Relaxed surfaces of C15Hf30SbBr28TeAu (Cm)

Miller indices refer to the conventional cell with roughly a = 18.1 Å, b = 17.4 Å, c = 11.8 Å, beta = 80.2°. A slab's termination, or an adsorbate's site, needn't be the most stable one. Unless it was free, the lattice is the bulk crystal's, which may come from another functional.

A (001) slab (1 Au, 28 Br, 15 C, 30 Hf, 1 Sb and 1 Te atoms), relaxed in r2SCAN with the first 30 atoms held:
76
Lattice="12.5248 0 0 -0.4823 12.5155 0 0 0 23.9761" pbc="T T F"
C 7.227 0.282 10.733
C 3.849 1.117 10.734
C 0.478 1.95 10.733
C 9.63 2.786 10.734
C 6.259 3.615 10.737
C 2.886 4.443 10.728
C 12.039 5.283 10.733
C 8.671 6.122 10.737
C 5.301 6.95 10.726
C 1.92 7.784 10.72
C 11.074 8.626 10.734
C 7.714 9.461 10.728
C 4.338 10.297 10.72
C 0.953 11.135 10.723
C 10.112 11.962 10.733
Hf 1.929 0.548 11.875
Hf 11.08 1.39 11.874
Hf 7.706 2.225 11.88
Hf 4.333 3.077 11.883
Hf 0.967 3.903 11.878
Hf 10.116 4.73 11.88
Hf 6.746 5.56 11.888
Hf 3.38 6.427 11.917
Hf -0.002 7.236 11.878
Hf 9.134 8.067 11.883
Hf 5.751 8.891 11.917
Hf 2.425 9.718 11.9
Hf 11.569 10.567 11.875
Hf 8.179 11.399 11.878
Hf 4.811 12.239 11.878
Te 2.411 9.731 7.448
Br 1.905 0.6 7.657
Br 11.067 1.403 7.655
Br 7.709 2.238 7.666
Br 4.335 3.056 7.664
Br 0.954 3.898 7.661
Br 10.103 4.726 7.666
Br 6.743 5.564 7.666
Br 3.382 6.353 7.672
Br -0.033 7.197 7.668
Br 9.155 8.066 7.664
Br 5.824 8.892 7.672
Br 11.516 10.589 7.657
Br 8.184 11.412 7.661
Br 4.85 12.271 7.668
Hf 0.52 9.196 9.539
Hf 2.874 11.642 9.539
Hf 12.512 0.013 9.575
Hf 9.149 0.837 9.587
Hf 5.772 1.665 9.591
Hf 2.401 2.482 9.584
Hf 11.558 3.341 9.587
Hf 8.183 4.178 9.595
Hf 4.811 5.011 9.591
Hf 1.448 5.84 9.583
Hf 10.601 6.683 9.591
Hf 7.22 7.515 9.591
Hf 3.824 8.372 9.554
Hf 9.655 10.02 9.584
Hf 6.263 10.844 9.583
Br 12.522 0.002 13.801
Br 9.161 0.843 13.803
Br 5.785 1.661 13.805
Br 2.402 2.509 13.803
Br 11.553 3.329 13.803
Br 8.195 4.166 13.811
Br 4.835 4.96 13.806
Br 1.406 5.809 13.797
Br 10.605 6.671 13.805
Br 7.273 7.493 13.806
Br 0.432 9.19 13.789
Br 9.628 10.018 13.803
Br 6.292 10.886 13.797
Br 2.876 11.729 13.789
Sb 3.848 8.349 13.927
Au 3.815 8.38 16.431

A (001) slab (1 Au, 28 Br, 15 C, 30 Hf, 1 Sb and 1 Te atoms), relaxed in r2SCAN with the first 44 atoms held:
76
Lattice="12.5248 0 0 -0.4823 12.5155 0 0 0 24.0292" pbc="T T F"
Br 1.909 0.598 10.232
Br 11.07 1.4 10.23
Br 7.711 2.236 10.243
Br 4.338 3.055 10.241
Br 0.957 3.898 10.237
Br 10.105 4.724 10.243
Br 6.744 5.562 10.244
Br 3.385 6.351 10.244
Br -0.032 7.196 10.243
Br 9.157 8.063 10.241
Br 5.826 8.889 10.244
Br 11.518 10.585 10.232
Br 8.185 11.409 10.237
Br 4.85 12.27 10.243
Hf 3.846 8.351 12.146
Hf 0.492 9.189 12.134
Hf 2.88 11.67 12.134
Hf 12.513 0.011 12.157
Hf 9.148 0.838 12.167
Hf 5.774 1.667 12.172
Hf 2.4 2.486 12.165
Hf 11.558 3.342 12.167
Hf 8.182 4.179 12.174
Hf 4.809 5.01 12.171
Hf 1.448 5.841 12.165
Hf 10.599 6.681 12.172
Hf 7.221 7.517 12.171
Hf 9.651 10.021 12.165
Hf 6.262 10.844 12.165
C 7.227 0.282 13.312
C 3.849 1.117 13.313
C 0.478 1.95 13.312
C 9.63 2.786 13.313
C 6.259 3.615 13.316
C 2.886 4.443 13.308
C 12.039 5.283 13.312
C 8.671 6.122 13.316
C 5.301 6.95 13.306
C 1.92 7.784 13.299
C 11.074 8.626 13.313
C 7.714 9.461 13.308
C 4.338 10.297 13.299
C 0.953 11.135 13.303
C 10.112 11.962 13.312
Au 3.191 8.981 7.677
Te 2.404 9.738 10.052
Hf 1.927 0.545 14.459
Hf 11.079 1.391 14.456
Hf 7.706 2.225 14.462
Hf 4.331 3.082 14.468
Hf 0.97 3.907 14.461
Hf 10.116 4.73 14.462
Hf 6.747 5.56 14.473
Hf 3.388 6.466 14.518
Hf -0.003 7.235 14.464
Hf 9.129 8.069 14.468
Hf 5.712 8.881 14.518
Hf 2.455 9.689 14.506
Hf 11.572 10.569 14.459
Hf 8.176 11.396 14.461
Hf 4.813 12.24 14.464
Br 12.523 0.002 16.383
Br 9.16 0.843 16.383
Br 5.785 1.666 16.385
Br 2.403 2.512 16.384
Br 11.553 3.33 16.383
Br 8.195 4.166 16.39
Br 4.835 4.97 16.382
Br 1.408 5.817 16.376
Br 10.601 6.671 16.385
Br 7.262 7.492 16.382
Br 0.437 9.185 16.369
Br 9.625 10.017 16.384
Br 6.284 10.885 16.376
Br 2.881 11.725 16.369
Sb 3.847 8.35 16.637
